Relaxed structures from a DFT study of interstitial Al at the 30° Shockley partial in Si (Fd-3m)

They can include metastable forms and reference structures, such as a clean host or a free molecule. Learned potentials proposed many of the starting structures, and made any amorphous part.

The defect in the dipole's cell (AlSi576, charge +3), relaxed in r2SCAN:
577
Lattice="20.5541 -18.8822 0.9265 19.5229 18.8822 -0.7957 0 0 15.3992" pbc="T T T"
Si 11.99 9.028 -0.314
Si 27.565 9.823 -0.259
Si 25.378 6.67 -0.172
Si 25.359 9.021 -0.182
Si 14.23 9.806 -0.198
Si 14.257 12.174 -0.176
Si 16.546 3.53 -0.081
Si 23.223 3.529 -0.066
Si 16.494 5.888 -0.148
Si 23.168 5.883 -0.122
Si 18.72 6.664 -0.12
Si 18.702 9.023 -0.136
Si 20.925 9.804 -0.134
Si 20.937 12.163 -0.104
Si 16.498 12.947 -0.112
Si 23.155 12.949 -0.133
Si 23.194 15.307 -0.062
Si 21.014 2.74 -0.042
Si 16.56 15.307 -0.034
Si 18.799 16.103 -0.013
Si 12.373 -0.409 0.145
Si 18.91 -0.398 0.088
Si 14.546 0.39 0.073
Si 21.117 0.385 0.069
Si 12.419 -2.776 0.27
Si 25.752 -2.746 0.256
Si 28.089 -6.662 0.404
Si 10.286 -6.033 0.438
Si 10.28 -3.725 0.438
Si 30.334 -3.459 0.438
Si 30.326 -5.848 0.504
Si 30.748 0.605 0.524
Si 8.045 -6.726 0.558
Si 5.875 -2.768 0.67
Si 32.607 -2.746 0.816
Si 5.954 -0.388 0.846
Si 3.788 0.413 0.945
Si 39.542 -0.411 1.087
Si 37.345 0.396 1.142
Si 32.86 -0.398 1.181
Si 4.066 2.766 1.171
Si 6.332 3.532 1.245
Si 6.378 5.897 1.325
Si 33.141 3.608 1.406
Si 30.93 2.864 1.547
Si 33.133 5.949 1.474
Si 8.626 6.649 1.523
Si 28.697 6.715 1.619
Si 28.687 9.056 1.642
Si 10.873 9.839 1.584
Si 9.184 -0.622 1.717
Si 10.947 2.696 1.684
Si 13.132 5.88 1.684
Si 26.501 5.894 1.742
Si 15.353 9.028 1.739
Si 13.17 3.517 1.766
Si 26.547 3.539 1.795
Si 19.837 5.88 1.813
Si 15.363 6.666 1.762
Si 22.055 6.662 1.803
Si 22.033 9.017 1.788
Si 17.585 9.805 1.785
Si 24.249 9.799 1.751
Si 24.251 12.149 1.775
Si 17.605 12.166 1.815
Si 19.833 12.95 1.828
Si 28.893 -0.397 1.891
Si 17.675 2.744 1.866
Si 24.346 2.743 1.859
Si 19.893 3.524 1.872
Si 19.888 15.308 1.906
Si 22.111 16.107 1.883
Si 15.591 -0.4 2.046
Si 22.264 -0.403 1.99
Si 11.242 0.371 2.042
Si 17.798 0.39 2.009
Si 24.468 0.389 1.954
Si 17.962 -16.117 2.107
Si 20.188 -15.321 2.087
Si 20.175 -3.537 2.118
Si 15.723 -2.754 2.133
Si 22.394 -2.757 2.125
Si 20.241 -12.961 2.162
Si 15.825 -12.16 2.206
Si 22.471 -12.178 2.176
Si 15.821 -9.809 2.235
Si 22.49 -9.816 2.205
Si 18.038 -9.029 2.2
Si 18.014 -6.674 2.186
Si 24.713 -6.674 2.227
Si 13.569 -5.905 2.248
Si 20.233 -5.894 2.177
Si 13.523 -3.551 2.196
Si 26.906 -3.52 2.221
Si 24.723 -9.038 2.251
Si 26.948 -5.887 2.303
Si 9.167 -2.88 2.329
Si 29.148 -2.722 2.302
Si 29.199 -9.851 2.406
Si 11.387 -9.065 2.353
Si 11.372 -6.726 2.374
Si 31.447 -6.661 2.468
Si 6.939 -5.954 2.499
Si 6.959 -3.615 2.546
Si 33.694 -5.909 2.665
Si 33.742 -3.542 2.747
Si 7.255 0.371 2.697
Si 36.004 -2.781 2.822
Si 2.72 -0.407 2.861
Si 0.529 0.4 2.919
Al 31.045 0.625 2.907
Si 36.222 -0.421 3.045
Si 34.028 0.403 3.17
Si 7.477 2.709 3.155
Si 34.174 2.782 3.319
Si 32.036 6.704 3.427
Si 9.746 3.436 3.54
Si 9.751 5.827 3.481
Si 29.814 5.96 3.521
Si 11.99 9.03 3.536
Si 29.822 3.622 3.557
Si 11.985 6.649 3.582
Si 27.578 9.814 3.586
Si 14.313 2.737 3.731
Si 27.656 2.758 3.724
Si 16.489 5.883 3.702
Si 23.177 5.882 3.725
Si 18.716 6.662 3.729
Si 25.389 6.671 3.674
Si 18.702 9.022 3.712
Si 25.365 9.023 3.665
Si 14.227 9.812 3.652
Si 20.925 9.805 3.715
Si 14.25 12.182 3.678
Si 20.943 12.164 3.743
Si 16.491 12.951 3.74
Si 23.164 12.951 3.714
Si 21.023 2.74 3.805
Si 16.539 3.524 3.771
Si 23.232 3.527 3.781
Si 16.548 15.312 3.824
Si 23.216 15.31 3.782
Si 18.785 16.104 3.839
Si 18.948 -0.398 3.925
Si 25.577 -0.404 3.895
Si 21.152 0.386 3.906
Si 27.778 0.401 3.852
Si 21.278 -16.115 4.006
Si 23.518 -15.32 4.026
Si 19.054 -2.753 4.033
Si 14.435 0.387 3.953
Si 16.876 -15.319 4.054
Si 16.911 -12.959 4.121
Si 23.578 -12.96 4.105
Si 19.134 -12.176 4.094
Si 19.145 -9.816 4.123
Si 21.37 -9.036 4.126
Si 21.352 -6.676 4.11
Si 16.901 -5.895 4.112
Si 23.579 -5.9 4.137
Si 16.844 -3.541 4.057
Si 23.526 -3.541 4.07
Si 12.412 -2.773 4.126
Si 25.751 -2.752 4.111
Si 12.222 -0.427 4.05
Si 25.82 -12.186 4.167
Si 12.507 -9.842 4.247
Si 25.845 -9.818 4.189
Si 14.713 -9.034 4.17
Si 14.689 -6.683 4.161
Si 28.085 -9.039 4.305
Si 28.091 -6.659 4.258
Si 10.243 -5.913 4.294
Si 10.221 -3.553 4.301
Si 30.342 -3.45 4.309
Si 8.043 -6.721 4.407
Si 30.331 -5.843 4.358
Si 5.917 -2.788 4.51
Si 6.133 -0.427 4.634
Si 32.627 -2.746 4.68
Si 3.925 0.394 4.747
Si 39.48 -0.409 4.949
Si 37.279 0.397 5.02
Si 4.085 2.758 5.009
Si 32.998 -0.429 5.134
Si 6.346 3.523 5.079
Si 6.386 5.891 5.166
Si 30.919 0.59 5.293
Si 33.138 3.618 5.286
Si 33.14 5.956 5.342
Si 8.631 6.648 5.368
Si 10.874 9.841 5.435
Si 10.919 2.683 5.548
Si 30.929 2.908 5.478
Si 13.123 5.87 5.536
Si 28.707 6.693 5.486
Si 28.692 9.039 5.491
Si 13.155 3.502 5.619
Si 26.502 5.894 5.593
Si 15.356 6.659 5.611
Si 22.057 6.662 5.648
Si 15.351 9.023 5.586
Si 22.033 9.016 5.635
Si 17.584 9.802 5.632
Si 24.249 9.796 5.598
Si 24.248 12.146 5.628
Si 17.679 2.744 5.711
Si 24.346 2.741 5.712
Si 19.897 3.525 5.718
Si 26.545 3.541 5.651
Si 19.84 5.881 5.659
Si 17.608 12.163 5.66
Si 19.836 12.95 5.673
Si 19.895 15.309 5.746
Si 22.12 16.108 5.721
Si 22.261 -0.404 5.848
Si 28.886 -0.407 5.812
Si 17.822 0.391 5.829
Si 24.468 0.386 5.82
Si 20.179 -15.321 5.94
Si 15.625 -0.401 5.851
Si 17.95 -16.118 5.967
Si 20.235 -12.962 6.014
Si 22.465 -12.177 6.028
Si 18.014 -6.672 6.04
Si 20.232 -5.893 6.029
Si 13.529 -3.556 6.044
Si 20.175 -3.537 5.97
Si 15.727 -2.755 5.974
Si 22.393 -2.758 5.976
Si 11.088 0.352 5.989
Si 15.828 -12.154 6.063
Si 15.823 -9.804 6.089
Si 22.486 -9.816 6.056
Si 18.04 -9.027 6.052
Si 24.719 -9.04 6.102
Si 24.71 -6.677 6.078
Si 13.574 -5.91 6.089
Si 26.903 -3.53 6.076
Si 11.388 -9.072 6.175
Si 11.376 -6.733 6.173
Si 26.943 -5.894 6.156
Si 29.139 -2.73 6.169
Si 29.201 -9.852 6.256
Si 31.446 -6.658 6.325
Si 9.142 -2.87 6.305
Si 6.933 -5.956 6.351
Si 6.941 -3.619 6.425
Si 33.692 -5.904 6.526
Si 33.738 -3.535 6.622
Si 7.092 0.4 6.646
Si 36.002 -2.772 6.687
Si 2.773 -0.404 6.653
Si 0.575 0.399 6.722
Si 9.141 -0.618 6.958
Si 36.205 -0.416 6.96
Si 7.449 2.728 7.024
Si 34.018 0.409 7.1
Si 34.175 2.777 7.188
Si 9.744 5.832 7.335
Si 32.026 6.724 7.286
Si 9.732 3.445 7.396
Si 29.826 3.603 7.441
Si 29.815 5.946 7.408
Si 11.982 6.649 7.433
Si 11.99 9.029 7.385
Si 27.569 9.814 7.424
Si 16.495 5.887 7.549
Si 25.382 6.668 7.523
Si 25.361 9.019 7.513
Si 14.23 9.805 7.501
Si 14.259 12.173 7.524
Si 14.326 2.737 7.577
Si 27.651 2.766 7.579
Si 16.546 3.53 7.617
Si 23.226 3.526 7.629
Si 23.171 5.881 7.573
Si 18.72 6.664 7.577
Si 18.703 9.022 7.561
Si 20.926 9.804 7.563
Si 20.937 12.162 7.593
Si 16.501 12.945 7.587
Si 23.155 12.949 7.563
Si 23.195 15.307 7.634
Si 27.779 0.414 7.71
Si 21.016 2.739 7.654
Si 16.566 15.304 7.668
Si 18.806 16.103 7.686
Si 21.288 -16.116 7.847
Si 12.373 -0.41 7.843
Si 18.916 -0.398 7.779
Si 25.588 -0.403 7.759
Si 14.546 0.39 7.771
Si 21.125 0.384 7.756
Si 16.87 -15.316 7.913
Si 23.527 -15.324 7.865
Si 23.582 -12.963 7.948
Si 19.135 -12.174 7.947
Si 16.838 -3.536 7.908
Si 23.525 -3.541 7.921
Si 19.048 -2.753 7.883
Si 16.914 -12.957 7.976
Si 25.824 -12.194 8.011
Si 19.147 -9.816 7.974
Si 25.845 -9.825 8.037
Si 14.708 -9.031 8.023
Si 21.371 -9.035 7.978
Si 14.681 -6.68 8.014
Si 21.353 -6.676 7.96
Si 16.893 -5.892 7.963
Si 23.579 -5.899 7.988
Si 12.419 -2.777 7.968
Si 25.75 -2.753 7.964
Si 12.493 -9.813 8.101
Si 28.086 -6.665 8.11
Si 10.286 -6.035 8.134
Si 10.28 -3.726 8.136
Si 28.083 -9.044 8.155
Si 8.047 -6.732 8.247
Si 30.323 -5.847 8.215
Si 30.329 -3.459 8.169
Si 5.875 -2.768 8.365
Si 32.598 -2.721 8.54
Si 5.954 -0.388 8.54
Si 3.788 0.413 8.637
Si 39.572 -0.414 8.78
Si 37.388 0.395 8.843
Si 4.067 2.766 8.867
Si 6.333 3.532 8.944
Si 32.823 -0.382 8.997
Si 6.378 5.896 9.024
Si 33.118 3.61 9.144
Si 33.135 5.95 9.188
Si 8.626 6.648 9.223
Si 28.685 6.743 9.323
Si 28.68 9.076 9.338
Si 10.875 9.836 9.285
Si 9.182 -0.622 9.415
Si 10.947 2.696 9.383
Si 30.909 2.883 9.371
Si 13.133 5.879 9.382
Si 26.496 5.902 9.444
Si 15.355 9.026 9.437
Si 24.25 9.799 9.446
Si 13.171 3.517 9.465
Si 26.536 3.548 9.502
Si 19.838 5.881 9.51
Si 15.364 6.664 9.46
Si 22.055 6.662 9.498
Si 22.034 9.017 9.485
Si 17.587 9.802 9.483
Si 24.251 12.15 9.472
Si 17.609 12.162 9.513
Si 19.836 12.948 9.527
Si 17.675 2.744 9.564
Si 24.339 2.746 9.56
Si 19.894 3.524 9.569
Si 19.894 15.306 9.604
Si 22.116 16.106 9.581
Si 15.593 -0.399 9.742
Si 22.248 -0.404 9.687
Si 28.828 -0.383 9.672
Si 11.242 0.371 9.741
Si 17.8 0.39 9.702
Si 24.444 0.39 9.658
Si 17.974 -16.117 9.81
Si 20.195 -15.319 9.786
Si 20.173 -3.537 9.818
Si 15.723 -2.753 9.832
Si 22.39 -2.757 9.824
Si 20.245 -12.961 9.862
Si 15.824 -12.156 9.913
Si 22.473 -12.179 9.876
Si 15.822 -9.806 9.938
Si 22.489 -9.818 9.905
Si 18.039 -9.027 9.901
Si 18.014 -6.673 9.886
Si 24.708 -6.679 9.929
Si 13.569 -5.902 9.947
Si 20.232 -5.894 9.877
Si 13.523 -3.549 9.895
Si 26.898 -3.531 9.928
Si 24.721 -9.042 9.951
Si 26.939 -5.893 10.008
Si 9.167 -2.881 10.026
Si 29.122 -2.709 10.017
Si 30.892 0.622 9.967
Si 29.2 -9.852 10.107
Si 11.385 -9.059 10.053
Si 11.372 -6.722 10.073
Si 31.45 -6.665 10.171
Si 6.939 -5.955 10.19
Si 6.958 -3.615 10.241
Si 33.699 -5.911 10.365
Si 33.748 -3.547 10.444
Si 7.252 0.369 10.396
Si 36.015 -2.78 10.521
Si 2.736 -0.408 10.559
Si 0.551 0.399 10.615
Si 36.294 -0.426 10.744
Si 34.126 0.379 10.845
Si 7.476 2.708 10.854
Si 34.202 2.76 11.017
Si 32.027 6.72 11.129
Si 9.746 3.434 11.24
Si 9.751 5.825 11.181
Si 29.784 6.034 11.244
Si 11.992 9.025 11.235
Si 29.786 3.725 11.253
Si 11.986 6.646 11.282
Si 27.57 9.832 11.283
Si 14.314 2.738 11.431
Si 27.649 2.767 11.421
Si 16.49 5.883 11.401
Si 23.172 5.886 11.424
Si 18.717 6.662 11.428
Si 25.381 6.679 11.374
Si 18.703 9.021 11.412
Si 25.361 9.03 11.365
Si 14.23 9.806 11.351
Si 20.927 9.804 11.414
Si 14.255 12.174 11.374
Si 20.944 12.164 11.443
Si 16.496 12.945 11.438
Si 23.165 12.95 11.413
Si 21.017 2.742 11.505
Si 16.541 3.524 11.47
Si 23.224 3.531 11.48
Si 16.557 15.303 11.517
Si 23.218 15.309 11.482
Si 18.793 16.101 11.538
Si 18.94 -0.397 11.624
Si 25.511 -0.403 11.615
Si 21.141 0.387 11.605
Si 27.682 0.398 11.553
Si 21.287 -16.115 11.704
Si 23.524 -15.32 11.725
Si 19.053 -2.752 11.732
Si 12.223 -0.425 11.749
Si 14.437 0.387 11.651
Si 16.885 -15.315 11.752
Si 16.92 -12.957 11.82
Si 23.581 -12.96 11.804
Si 19.139 -12.173 11.794
Si 19.147 -9.814 11.823
Si 21.371 -9.035 11.826
Si 21.35 -6.677 11.81
Si 16.901 -5.893 11.812
Si 23.575 -5.901 11.838
Si 16.844 -3.539 11.757
Si 23.519 -3.544 11.771
Si 12.413 -2.771 11.825
Si 25.739 -2.748 11.812
Si 25.821 -12.186 11.867
Si 12.507 -9.83 11.949
Si 25.845 -9.818 11.889
Si 14.713 -9.027 11.87
Si 14.69 -6.677 11.861
Si 28.084 -9.04 12.005
Si 28.091 -6.661 11.957
Si 10.242 -5.909 11.993
Si 10.221 -3.549 12
Si 30.343 -3.456 11.999
Si 8.038 -6.709 12.105
Si 30.329 -5.844 12.056
Si 5.919 -2.791 12.21
Si 6.134 -0.429 12.336
Si 32.628 -2.741 12.362
Si 30.927 0.617 12.428
Si 3.925 0.393 12.452
Si 32.979 -0.412 12.739
Si 39.519 -0.414 12.651
Si 37.335 0.396 12.707
Si 4.086 2.757 12.711
Si 6.347 3.522 12.779
Si 6.386 5.89 12.866
Si 33.134 3.615 12.956
Si 33.141 5.953 13.029
Si 30.931 2.873 13.081
Si 8.631 6.646 13.068
Si 10.875 9.837 13.133
Si 10.919 2.683 13.248
Si 13.124 5.869 13.236
Si 28.679 6.75 13.188
Si 28.678 9.081 13.199
Si 13.155 3.502 13.32
Si 26.532 3.55 13.338
Si 26.491 5.905 13.295
Si 15.357 6.658 13.311
Si 22.055 6.663 13.349
Si 15.352 9.022 13.287
Si 22.033 9.017 13.337
Si 17.586 9.8 13.333
Si 24.248 9.798 13.301
Si 24.247 12.148 13.33
Si 28.978 -0.354 13.404
Si 17.678 2.745 13.413
Si 24.334 2.748 13.413
Si 19.895 3.526 13.42
Si 19.839 5.882 13.361
Si 17.609 12.161 13.361
Si 19.838 12.948 13.375
Si 19.896 15.308 13.449
Si 22.121 16.108 13.423
Si 17.821 0.392 13.532
Si 24.421 0.392 13.526
Si 20.191 -15.317 13.639
Si 15.625 -0.399 13.552
Si 22.23 -0.404 13.556
Si 17.969 -16.117 13.658
Si 20.242 -12.958 13.713
Si 22.47 -12.173 13.728
Si 18.013 -6.672 13.74
Si 20.231 -5.894 13.729
Si 13.529 -3.553 13.744
Si 20.171 -3.538 13.671
Si 15.728 -2.753 13.674
Si 22.388 -2.757 13.676
Si 11.088 0.352 13.689
Si 15.828 -12.153 13.756
Si 15.824 -9.803 13.787
Si 22.49 -9.812 13.755
Si 18.04 -9.026 13.751
Si 24.723 -9.034 13.802
Si 24.716 -6.669 13.777
Si 13.574 -5.905 13.789
Si 26.914 -3.508 13.768
Si 29.15 -2.687 13.842
Si 11.385 -9.061 13.875
Si 11.375 -6.725 13.874
Si 26.95 -5.878 13.852
Si 29.202 -9.854 13.955
Si 31.448 -6.664 14.017
Si 9.142 -2.87 14.006
Si 6.932 -5.954 14.056
Si 6.941 -3.618 14.128
Si 33.695 -5.911 14.218
Si 33.743 -3.545 14.294
Si 7.091 0.399 14.349
Si 36.006 -2.779 14.373
Si 2.775 -0.405 14.363
Si 0.576 0.398 14.436
Si 36.226 -0.42 14.613
Si 9.141 -0.618 14.661
Si 34.047 0.409 14.702
Si 7.449 2.727 14.725
Si 34.186 2.776 14.851
Si 29.812 3.624 15.042
Si 9.744 5.831 15.035
Si 32.028 6.727 14.969
Si 9.731 3.444 15.096
Si 29.811 5.967 15.07
Si 11.982 6.649 15.133
Si 27.786 0.41 15.319
Si 14.326 2.737 15.278
Si 27.65 2.768 15.259
Si 25.581 -0.399 15.434
Si 21.29 -16.116 15.55
Si 16.88 -15.315 15.599
Si 23.529 -15.324 15.567
Si 23.583 -12.963 15.649
Si 19.137 -12.173 15.644
Si 16.837 -3.536 15.609
Si 23.528 -3.538 15.619
Si 19.047 -2.752 15.584
Si 16.916 -12.957 15.668
Si 25.825 -12.193 15.711
Si 19.148 -9.815 15.672
Si 25.846 -9.823 15.736
Si 14.709 -9.029 15.72
Si 21.373 -9.034 15.677
Si 14.681 -6.679 15.713
Si 21.355 -6.675 15.659
Si 16.893 -5.891 15.663
Si 23.582 -5.896 15.686
Si 12.493 -9.81 15.797
Si 28.085 -9.042 15.852
